Relaxed structures from a DFT study of these cases:
- an O vacancy with added H near the interface of amorphous HfO2 on amorphous InGaZnO4
- an O vacancy near the interface of amorphous HfO2 on amorphous InGaZnO4

They can include metastable forms and reference structures, such as a clean host or a free molecule. Learned potentials proposed many of the starting structures, and made any amorphous part.

A periodic cell (Ga20HHf40In20O159Zn20, charge +1), relaxed in r2SCAN:
260
Lattice="11 0 0 0 11 0 0 0 26.3517" pbc="T T T"
O 7.894 0.947 0.018
O 6.122 8.281 0.064
In 1.772 9.212 0.268
O 5.192 0.003 0.446
O 4.429 5.627 0.459
Ga 0.895 4.286 0.725
O 3.51 8.194 0.69
In 9.509 2.143 0.899
O 10.353 5.496 0.885
Zn 5.274 1.945 1.019
O 0.29 7.861 1.108
O 7.608 9.728 1.522
Zn 7.05 7.511 1.636
O 7.228 5.414 1.733
O 0.788 10.235 1.825
In 1.899 1.003 1.913
In 4.882 9.543 1.862
In 9.724 9.572 1.853
O 0.796 2.821 1.995
O 1.881 5.345 1.956
Zn 7.314 0.554 2.084
O 3.687 2.12 2.171
O 8.887 7.462 2.239
O 6.698 2.403 2.298
Ga 9.032 5.492 2.31
In 3.692 6.563 2.256
Ga 0.724 6.739 2.507
O 9.325 0.754 2.561
O 9.26 3.62 2.683
O 5.425 7.734 2.777
O 3.229 10.418 2.826
Zn 2.986 3.72 2.924
Zn 6.224 4.185 2.931
O 2.039 7.813 3.149
O 4.523 4.877 3.446
O 5.873 10.865 3.403
O 10.502 5.917 3.644
Ga 1.628 9.603 3.591
Zn 4.242 0.909 3.72
In 0.165 3.835 3.802
Zn 8.14 2.484 3.874
O 10.421 9.318 3.912
O 1.263 0.642 4.054
O 7.76 6.076 4.481
In 9.213 7.661 4.518
In 10.231 0.421 4.575
O 2.05 4.074 4.589
In 5.882 7.313 4.775
O 6.745 3.427 4.933
O 3.771 6.914 4.942
O 7.397 8.756 4.94
Ga 6.881 10.471 4.874
O 8.193 0.826 5.147
O 10.291 2.637 5.212
O 3.761 1.786 5.344
O 2.121 9.49 5.434
In 3.738 4.898 5.521
Ga 7.324 4.915 5.851
In 2.055 0.704 6.078
Zn 5.412 2.275 6.061
Ga 3.104 8.105 6.139
O 6.022 0.22 6.33
O 5.749 5.769 6.329
O 10.049 7.6 6.437
O 0.031 10.824 6.463
O 4.849 8.634 6.681
Zn 0.497 8.89 6.757
Ga 10.726 3.118 6.945
Ga 7.772 1.138 7.054
O 0.176 4.845 7.349
O 8.401 5.056 7.344
O 1.922 7.521 7.404
O 3.402 4.536 7.529
Ga 9.88 6.178 7.535
Ga 4.939 10.29 7.507
O 1.081 2.004 7.634
O 6.524 2.454 7.598
O 9.24 2.301 7.748
Zn 5.735 7.174 7.712
O 3.182 10.838 7.697
O 8.495 10.674 7.893
Zn 1.845 5.675 7.985
In 10.412 0.47 8.383
O 7.245 7.631 8.775
O 0.703 9.666 8.847
In 7.846 3.64 8.853
O 5.692 10.64 9.123
Zn 2.076 2.407 9.215
Ga 4.309 4.701 9.194
O 4.546 6.649 9.157
O 10.334 6.732 9.28
Ga 2.465 10.191 9.286
In 7.626 9.544 9.451
Zn 5.463 1.555 9.568
O 3.961 2.88 9.703
O 6.149 4.728 9.936
O 2.493 5.516 9.968
Ga 0.001 8.373 9.984
O 3.677 9.107 10.131
O 7.147 2.22 10.212
O 2.299 0.667 10.347
O 10.178 1.044 10.335
Ga 3.233 7.284 10.444
O 9.085 4.141 10.535
In 6.326 6.832 10.534
O 9.474 9.036 10.724
Ga 9.653 5.864 10.774
O 1.254 2.959 10.964
O 1.458 7.88 11.011
In 8.285 0.679 11.166
O 6.48 8.913 11.286
Ga 4.934 10.023 11.269
Zn 0.685 0.663 11.449
Ga 1.723 4.654 11.424
O 5.096 0.869 11.559
Zn 6.814 3.571 11.572
O 8.174 6.549 11.619
In 3.375 2.051 11.762
O 4.533 6.836 11.824
O 0.073 5.4 11.918
In 10.016 3.338 12.294
O 3.283 4.126 12.332
In 8.534 8.548 12.564
O 8.053 2.3 12.683
O 0.949 10.126 12.72
Ga 4.391 5.409 12.933
Ga 1.158 8.31 12.857
O 10.76 1.544 13.029
O 4.24 9.584 12.97
O 6.11 4.542 13.127
O 8.441 10.636 13.248
O 10.45 7.691 13.395
O 2.098 6.762 13.461
O 2.551 1.37 13.567
Zn 7.674 5.879 13.55
Zn 5.546 8.47 13.707
Zn 10.342 10.683 13.673
O 0.787 3.928 13.859
O 9.266 4.801 13.873
O 7.207 7.689 13.9
Zn 2.856 10.458 13.976
Hf 7.164 1.316 14.195
Hf 0.22 5.869 14.15
Hf 0.995 2.132 14.574
O 5.271 1.905 14.772
O 4.39 5.648 14.778
O 1.865 8.833 14.893
O 7.535 2.965 15.265
Hf 5.749 4.088 15.289
Hf 3.094 7.232 15.335
O 0.18 0.134 15.494
O 4.802 8.496 15.582
O 10.139 2.514 15.653
O 7.785 0.311 15.805
O 1.664 5.833 15.775
O 10.186 5.959 15.948
Hf 9.075 4.257 15.964
O 7.096 5.349 15.98
O 3.016 10.916 16.017
O 2.3 2.653 16.111
Hf 4.032 1.53 16.379
Hf 9.502 0.863 16.582
Hf 1.253 9.693 16.7
O 7.665 7.853 16.925
O 4.873 3.531 16.969
O 2.474 7.804 17.248
O 10.841 8.163 17.188
Hf 5.994 8.897 17.162
H 6.586 1.125 17.269
Hf 0.642 6.318 17.442
O 0.048 4.111 17.502
O 5.737 1.12 17.744
O 10.257 10.468 17.828
Hf 1.833 3.311 17.945
O 8.492 4.468 17.883
Hf 7.018 5.996 18
O 5.28 7.3 18.025
Hf 9.078 8.609 18.202
O 9.177 1.79 18.314
O 3.394 1.986 18.386
O 7.563 10.018 18.436
O 2.111 10.176 18.409
O 2.192 5.193 18.653
O 4.936 9.768 18.731
O 0.863 1.909 18.947
Hf 5.225 3.008 19.104
Hf 3.464 8.35 19.089
Hf 9.895 3.597 19.195
O 5.965 4.835 19.168
O 10.591 5.947 19.292
O 8.221 7.04 19.25
Hf 9.796 0.304 19.728
Hf 2.543 0.621 19.801
O 1.567 7.707 19.756
Hf 6.269 10.983 19.888
O 9.977 9.046 19.995
O 6.832 2.214 20.063
O 4.566 1.089 20.394
O 8.654 4.537 20.466
Hf 1.363 5.74 20.456
O 0.458 3.951 20.681
O 4.17 7.326 20.677
O 2.968 9.752 20.686
O 0.561 0.073 20.75
O 9.677 2.098 20.8
O 4.276 3.725 20.766
O 8.152 10.953 20.85
Hf 9.255 6.407 20.955
Hf 0.749 9.01 21.159
O 2.308 1.934 21.407
O 6.008 9.744 21.503
Hf 7.537 3.321 21.662
Hf 4.575 5.567 21.764
O 0.111 6.916 21.782
O 7.972 7.662 21.848
Hf 0.407 2.178 21.877
O 6.519 5.076 22.115
O 2.467 5.749 22.112
Hf 4.136 2.193 22.342
Hf 4.16 9.083 22.34
Hf 8.001 9.604 22.412
O 10.131 9.41 22.61
O 2.092 8.534 22.664
O 4.029 0.081 22.843
O 6.155 2.271 22.811
O 8.941 5.466 22.845
O 5.095 7.241 23.113
O 8.638 2.807 23.292
O 4.152 4.156 23.256
O 0.607 0.734 23.457
O 0.383 3.316 23.516
Hf 7.248 6.581 23.531
Hf 1.506 6.842 23.571
O 8.543 10.953 23.996
O 7.3 8.607 24.089
O 3.261 1.982 24.279
Hf 9.674 4.3 24.389
Hf 10.422 10.333 24.431
O 6.132 0.188 24.539
O 3.986 9.145 24.524
Hf 7.247 1.92 24.622
O 0.05 5.916 24.646
O 2.965 6.242 24.751
Hf 4.131 0.137 24.895
O 5.898 5.672 24.86
O 0.616 8.513 24.92
Hf 1.212 1.963 25.014
Hf 4.046 4.248 25.247
O 8.47 6.208 25.242
Hf 4.622 7.307 25.379
O 5.563 2.888 25.672
O 8.246 3.494 25.689
Hf 7.286 9.927 25.774
O 10.798 0.724 25.926
O 10.77 3.255 25.928
Hf 10.131 7.177 25.941
O 9.312 9.162 25.935
O 2.282 3.601 26.008
O 2.386 0.292 26.1
Zn 6.993 4.884 26.268

A periodic cell (Ga20HHf40In20O159Zn20, charge +3), relaxed in r2SCAN:
260
Lattice="11 0 0 0 11 0 0 0 26.3517" pbc="T T T"
O 7.999 1.093 0.085
O 6.149 8.426 0.135
In 1.775 9.33 0.329
O 5.224 0.134 0.516
O 4.449 5.759 0.471
Ga 0.889 4.367 0.732
O 3.514 8.298 0.722
O 10.353 5.582 0.811
In 9.646 2.167 0.992
Zn 5.271 2.086 1.062
O 0.257 7.951 1.146
O 7.673 9.842 1.547
O 7.211 5.467 1.7
Zn 7.009 7.529 1.666
In 4.896 9.631 1.903
In 9.726 9.575 1.918
O 0.763 10.319 1.888
In 1.905 1.074 1.962
O 0.74 2.863 1.986
O 1.865 5.408 1.985
Zn 7.32 0.653 2.12
O 3.672 2.199 2.225
Ga 9.034 5.536 2.217
In 3.684 6.628 2.288
O 8.827 7.493 2.317
O 6.662 2.466 2.399
Ga 0.71 6.813 2.539
O 9.3 0.86 2.695
O 9.245 3.689 2.666
O 5.397 7.8 2.83
Zn 2.986 3.814 2.943
O 3.218 10.491 2.866
Zn 6.244 4.263 2.97
O 2.037 7.885 3.152
O 5.869 10.916 3.439
O 4.532 4.931 3.493
O 10.478 5.956 3.631
Ga 1.627 9.666 3.631
Zn 4.245 0.986 3.757
In 0.114 3.872 3.823
Zn 8.17 2.511 3.935
O 10.366 9.306 3.97
O 1.216 0.675 4.124
In 9.127 7.628 4.549
In 10.18 0.403 4.641
O 2.002 4.069 4.598
O 7.649 6.039 4.566
In 5.796 7.261 4.826
Ga 6.831 10.434 4.908
O 3.681 6.882 4.975
O 7.309 8.711 5.017
O 6.75 3.34 5.055
O 10.161 2.695 5.221
O 8.15 0.742 5.276
O 3.719 1.794 5.412
O 2.072 9.501 5.471
In 3.645 4.871 5.595
Ga 7.239 4.872 5.933
In 2.004 0.69 6.124
Zn 5.394 2.236 6.096
Ga 2.987 8.067 6.157
O 5.943 0.13 6.389
O 5.617 5.664 6.371
O 9.893 7.553 6.508
O 10.939 10.773 6.521
O 4.737 8.528 6.77
Zn 0.361 8.836 6.801
Ga 10.584 3.117 6.975
Ga 7.673 1.037 7.134
O 8.288 4.957 7.446
O 1.792 7.49 7.413
O 0.025 4.823 7.487
Ga 4.823 10.204 7.533
O 0.952 1.98 7.618
O 3.247 4.567 7.614
Ga 9.715 6.154 7.639
O 6.396 2.318 7.734
O 9.136 2.226 7.786
Zn 5.483 7.006 7.789
O 3.09 10.792 7.754
Zn 1.7 5.674 8.102
O 8.374 10.648 8.126
In 10.338 0.435 8.432
O 7.12 7.323 8.76
In 7.742 3.514 8.94
O 0.514 9.579 8.866
O 5.649 10.482 9.148
Zn 1.927 2.328 9.207
Ga 4.123 4.584 9.31
O 4.45 6.486 9.339
In 7.471 9.244 9.322
Ga 2.291 10.042 9.277
O 10.126 6.75 9.394
Zn 5.414 1.494 9.512
O 3.839 2.743 9.615
O 3.561 8.929 9.986
O 6.022 4.503 10.084
O 2.327 5.476 10.14
Ga 10.797 8.403 10.111
O 2.095 0.515 10.327
O 7.133 1.988 10.271
O 10.07 0.987 10.388
In 6.233 6.62 10.59
Ga 3.073 7.197 10.613
O 8.855 4.069 10.669
O 9.168 9.098 10.662
Ga 9.486 5.791 10.847
O 1.237 2.85 10.967
O 1.299 7.978 11.111
Ga 4.805 9.963 11.058
O 6.348 8.809 11.186
In 8.295 0.687 11.324
O 4.973 0.782 11.413
Zn 0.578 0.581 11.568
In 3.266 1.926 11.636
Ga 1.615 4.51 11.633
Zn 6.742 3.422 11.702
O 8.034 6.508 11.742
O 10.902 5.292 11.912
O 4.494 6.699 12.011
O 3.34 3.977 12.259
In 9.815 3.306 12.438
In 8.435 8.494 12.607
O 0.17 9.996 12.642
O 4.002 9.467 12.68
O 7.825 2.18 12.864
Ga 0.937 8.364 12.98
O 8.046 10.555 13.014
O 10.597 1.54 13.111
Ga 4.429 5.154 13.056
Zn 5.343 8.229 13.215
O 6.146 4.454 13.322
O 2.405 1.131 13.357
O 1.908 6.65 13.373
O 10.257 7.535 13.391
O 0.872 3.87 13.651
Zn 7.579 5.91 13.8
O 9.204 4.702 13.947
Zn 9.951 10.795 13.88
O 7.043 7.798 14.023
Zn 3.073 10.387 14.019
Hf 0.076 5.77 14.099
Hf 7.094 1.148 14.514
Hf 1.074 2.049 14.498
O 1.753 8.803 14.733
O 4.218 5.304 14.913
O 4.606 8.075 15.091
Hf 2.914 7.045 15.153
O 5.229 2.045 15.278
O 8.592 0.157 15.412
O 0.405 0.255 15.535
O 5.989 10.605 15.464
O 7.587 2.814 15.575
H 2.176 4.047 15.626
Hf 5.755 4.006 15.579
O 10.339 2.597 15.657
O 1.554 5.649 15.709
O 7.242 5.424 15.803
O 2.266 3.106 15.945
O 10.13 5.946 15.95
O 3 10.892 15.897
Hf 9.114 4.187 16.066
Hf 6.004 8.711 16.3
Hf 4.671 0.587 16.721
Hf 9.814 0.965 16.676
Hf 1.333 9.722 16.682
O 7.782 7.94 16.86
O 2.451 7.791 17.075
O 10.845 8.2 17.15
Hf 0.595 6.316 17.39
O 0.082 4.114 17.552
O 5.653 4.293 17.607
O 5.359 7.248 17.748
O 4.945 9.745 17.73
Hf 7.082 6.148 17.763
O 8.486 4.573 17.928
O 10.601 10.533 17.897
Hf 1.929 3.325 17.958
O 6.08 1.211 18.134
O 3.613 2.035 18.206
Hf 9.157 8.725 18.221
O 2.389 10.207 18.31
O 9.388 1.939 18.376
O 2.236 5.244 18.475
O 8.144 10.421 18.669
Hf 3.619 8.326 18.799
O 1.107 1.802 18.886
Hf 5.373 2.902 19.105
O 8.205 7.11 19.18
Hf 9.996 3.764 19.269
O 10.718 6.048 19.276
O 1.654 7.918 19.647
Hf 9.984 0.456 19.73
Hf 2.745 0.621 19.757
Hf 6.713 0.336 19.954
O 9.997 8.846 20.067
O 7.05 2.456 20.227
O 3.89 6.754 20.166
Hf 1.671 5.966 20.335
O 4.76 1.207 20.406
O 8.716 4.72 20.446
O 3.6 9.721 20.427
O 0.751 4.068 20.532
O 4.577 3.878 20.686
O 0.807 10.993 20.663
O 9.977 2.245 20.8
Hf 9.36 6.606 20.868
O 8.444 0.208 21.058
Hf 0.739 9.017 21.152
O 2.505 1.996 21.358
O 6.236 9.933 21.442
Hf 7.702 3.615 21.838
Hf 4.552 5.683 21.799
O 0.242 6.979 21.752
Hf 0.646 2.433 21.885
O 8.1 7.784 21.891
O 6.541 5.264 22.101
O 2.486 5.784 22.162
Hf 4.345 9.332 22.307
Hf 4.299 2.306 22.351
O 2.265 8.665 22.515
Hf 8.1 9.729 22.459
O 10.225 9.495 22.648
O 8.936 5.453 22.789
O 5.141 7.444 22.808
O 4.192 0.248 22.871
O 6.303 2.473 22.904
O 4.187 4.218 23.24
O 8.848 2.859 23.333
O 0.687 0.89 23.448
O 0.553 3.503 23.534
Hf 7.298 6.714 23.499
Hf 1.601 6.997 23.528
O 8.615 0.071 24.06
O 7.265 8.753 24.096
O 3.349 2.088 24.317
Hf 9.742 4.45 24.419
Hf 10.521 10.469 24.439
O 4.077 9.28 24.535
O 6.204 0.356 24.631
Hf 7.425 2.019 24.641
O 0.143 6.066 24.597
O 3.059 6.377 24.707
O 5.895 5.905 24.819
O 0.723 8.663 24.919
Hf 4.204 0.26 24.97
Hf 1.287 2.073 25.022
O 8.562 6.384 25.147
Hf 4.035 4.385 25.239
Hf 4.644 7.477 25.444
O 8.231 3.697 25.608
O 5.591 3.131 25.788
Hf 7.361 10.043 25.811
O 10.783 3.317 25.918
Hf 10.197 7.306 25.88
O 9.37 9.265 25.918
O 10.904 0.803 25.957
O 2.303 3.726 26.033
O 2.451 0.39 26.156
Zn 6.827 4.877 26.262

A periodic cell (Ga20HHf40In20O159Zn20, charge +3), relaxed in r2SCAN:
260
Lattice="11 0 0 0 11 0 0 0 26.3517" pbc="T T T"
O 8.015 1.112 0.096
O 6.16 8.445 0.14
In 1.78 9.352 0.332
O 5.242 0.147 0.526
O 4.445 5.783 0.483
Ga 0.887 4.388 0.741
O 3.518 8.321 0.736
O 10.351 5.599 0.802
In 9.661 2.175 1.011
Zn 5.285 2.102 1.072
O 0.264 7.968 1.151
O 7.682 9.857 1.553
O 7.217 5.484 1.705
Zn 7.02 7.548 1.669
In 4.903 9.649 1.915
In 9.733 9.589 1.927
O 0.772 10.334 1.896
In 1.913 1.09 1.972
O 0.75 2.881 1.997
O 1.868 5.429 1.99
Zn 7.33 0.665 2.135
O 3.68 2.214 2.228
Ga 9.041 5.55 2.216
In 3.689 6.647 2.308
O 8.834 7.507 2.324
O 6.67 2.474 2.42
Ga 0.716 6.833 2.547
O 9.311 0.863 2.704
O 9.25 3.703 2.671
O 5.409 7.815 2.832
Zn 2.984 3.83 2.935
O 3.226 10.512 2.875
Zn 6.257 4.276 2.974
O 2.042 7.902 3.164
O 4.541 4.935 3.491
O 5.877 10.926 3.45
O 10.484 5.969 3.632
Ga 1.633 9.684 3.634
Zn 4.26 1.009 3.762
In 0.117 3.887 3.834
Zn 8.178 2.53 3.959
O 10.377 9.313 3.977
O 1.215 0.696 4.128
In 10.182 0.409 4.647
O 2.007 4.09 4.596
O 7.663 6.042 4.578
In 9.138 7.635 4.557
In 5.817 7.27 4.825
Ga 6.835 10.444 4.92
O 3.702 6.894 4.959
O 7.322 8.723 5.022
O 6.753 3.35 5.079
O 10.148 2.709 5.223
O 8.153 0.753 5.286
O 3.726 1.818 5.413
O 2.091 9.522 5.469
In 3.666 4.877 5.58
Ga 7.248 4.881 5.952
In 2.013 0.707 6.12
Zn 5.393 2.25 6.119
Ga 3.001 8.079 6.137
O 5.942 0.142 6.399
O 5.626 5.683 6.374
O 9.893 7.552 6.52
O 10.949 10.766 6.516
O 4.742 8.545 6.769
Zn 0.37 8.829 6.801
Ga 10.572 3.123 6.98
Ga 7.665 1.042 7.145
O 1.803 7.485 7.381
O 0.019 4.829 7.488
O 8.283 4.957 7.475
Ga 4.82 10.216 7.542
O 0.948 1.989 7.603
O 3.263 4.558 7.592
Ga 9.707 6.159 7.659
O 9.131 2.226 7.792
O 6.389 2.321 7.761
Zn 5.498 7.031 7.785
O 3.091 10.816 7.754
Zn 1.709 5.668 8.056
O 8.369 10.637 8.111
In 10.334 0.422 8.411
O 7.126 7.338 8.771
O 0.512 9.564 8.861
In 7.745 3.502 8.972
Zn 1.916 2.328 9.197
O 5.644 10.494 9.162
Ga 4.134 4.586 9.287
O 4.466 6.484 9.324
In 7.473 9.26 9.342
Ga 2.281 10.056 9.266
O 10.111 6.751 9.414
Zn 5.412 1.508 9.545
O 3.828 2.756 9.626
O 3.559 8.932 9.94
O 6.02 4.487 10.103
O 2.335 5.485 10.088
Ga 10.797 8.405 10.124
O 2.085 0.527 10.316
O 7.147 1.961 10.296
O 10.096 0.958 10.36
In 6.233 6.611 10.586
Ga 3.078 7.207 10.58
O 8.87 4.056 10.69
O 9.166 9.101 10.681
O 1.209 2.875 10.946
Ga 9.482 5.783 10.865
Ga 4.797 9.972 11.028
O 1.307 7.942 11.095
O 6.342 8.816 11.197
In 8.366 0.709 11.369
O 4.927 0.791 11.433
Zn 0.582 0.576 11.579
In 3.222 1.954 11.637
Ga 1.591 4.551 11.557
Zn 6.708 3.382 11.743
O 8.02 6.499 11.754
O 10.909 5.311 11.927
O 4.483 6.695 11.989
O 3.251 3.998 12.298
In 9.811 3.301 12.476
In 8.438 8.474 12.615
O 3.96 9.43 12.617
O 0.203 9.944 12.599
O 7.78 2.149 12.893
Ga 0.943 8.308 12.97
O 10.501 1.468 13.073
Ga 4.371 5.17 13.059
O 8.076 10.539 13.053
Zn 5.312 8.218 13.197
O 2.324 1.154 13.338
O 6.08 4.45 13.334
O 1.911 6.62 13.375
O 10.241 7.518 13.403
O 0.715 3.831 13.714
Zn 7.539 5.91 13.791
Zn 3.049 10.406 13.904
Zn 10.045 10.707 13.915
O 9.135 4.691 13.95
O 7.021 7.821 14.033
Hf 0.065 5.75 14.132
Hf 7.176 0.966 14.517
Hf 0.994 2.04 14.547
O 1.697 8.758 14.743
O 4.198 5.35 14.92
O 4.602 8.116 15.084
Hf 2.897 7.07 15.176
O 0.329 0.172 15.515
H 3.689 2.45 15.546
O 7.333 2.727 15.55
O 5.844 10.754 15.508
O 8.559 10.982 15.487
O 4.671 2.256 15.623
Hf 5.695 4.082 15.619
O 10.151 2.476 15.654
O 1.507 5.725 15.721
O 7.225 5.431 15.805
O 3.007 10.774 15.761
O 2.153 2.694 16.024
Hf 9.023 4.126 16.044
O 10.053 5.881 15.961
Hf 6.03 8.753 16.261
Hf 1.399 9.731 16.668
Hf 9.768 0.848 16.752
O 7.794 7.975 16.858
Hf 4.42 0.471 16.978
O 2.517 7.891 17.102
O 10.85 8.196 17.136
Hf 0.519 6.276 17.371
O 0.027 4.093 17.53
O 5.657 4.369 17.655
O 5.375 7.254 17.679
Hf 7.1 6.176 17.764
O 5.061 9.702 17.813
Hf 1.898 3.299 17.857
O 8.451 4.542 17.917
O 10.75 10.542 17.953
O 6.038 1.214 18.158
Hf 9.197 8.732 18.229
O 2.631 10.484 18.178
O 3.604 2.091 18.33
O 9.414 1.93 18.398
O 2.178 5.244 18.447
O 8.254 10.501 18.585
Hf 3.683 8.304 18.817
O 1.093 1.897 18.997
Hf 5.389 2.937 19.112
O 8.219 7.139 19.184
Hf 9.995 3.758 19.273
O 10.702 6.081 19.28
O 1.692 7.97 19.645
Hf 10.038 0.472 19.765
Hf 6.729 0.367 19.94
Hf 2.751 0.701 19.852
O 3.938 6.747 20.125
O 10.017 8.896 20.074
O 7.07 2.456 20.236
Hf 1.665 5.988 20.303
O 8.693 4.734 20.424
O 3.597 9.741 20.424
O 4.78 1.234 20.466
O 0.668 4.165 20.626
O 4.626 3.895 20.715
O 0.868 10.996 20.679
O 9.971 2.26 20.834
Hf 9.369 6.599 20.883
O 8.46 0.198 21.034
Hf 0.758 9.027 21.169
O 2.511 2.086 21.425
O 6.248 9.958 21.434
O 0.253 7.006 21.748
Hf 7.73 3.63 21.849
Hf 4.574 5.697 21.802
Hf 0.642 2.526 21.914
O 8.12 7.801 21.895
O 6.561 5.279 22.125
O 2.506 5.821 22.129
Hf 4.359 9.359 22.306
Hf 4.329 2.338 22.38
O 2.283 8.682 22.53
Hf 8.112 9.746 22.457
O 10.238 9.525 22.653
O 8.959 5.462 22.781
O 5.161 7.469 22.778
O 4.186 0.27 22.885
O 6.333 2.504 22.926
O 8.885 2.881 23.344
O 4.199 4.252 23.255
O 0.685 0.936 23.461
Hf 7.306 6.737 23.503
Hf 1.62 7.005 23.519
O 0.579 3.557 23.58
O 8.623 0.102 24.059
O 7.272 8.78 24.096
O 3.377 2.12 24.351
Hf 9.754 4.484 24.441
Hf 10.531 10.5 24.442
O 4.099 9.296 24.54
O 6.214 0.386 24.64
Hf 7.46 2.034 24.647
O 0.158 6.098 24.601
O 3.074 6.393 24.701
O 5.904 5.943 24.832
O 0.731 8.692 24.923
Hf 4.217 0.276 24.983
Hf 1.3 2.093 25.041
O 8.581 6.408 25.136
Hf 4.036 4.403 25.254
Hf 4.647 7.497 25.466
O 8.232 3.725 25.607
O 5.597 3.169 25.816
Hf 7.365 10.064 25.818
O 10.782 3.327 25.934
Hf 10.209 7.339 25.878
O 9.376 9.29 25.919
O 10.922 0.816 25.975
O 2.304 3.751 26.05
O 2.465 0.407 26.166
Zn 6.82 4.888 26.27
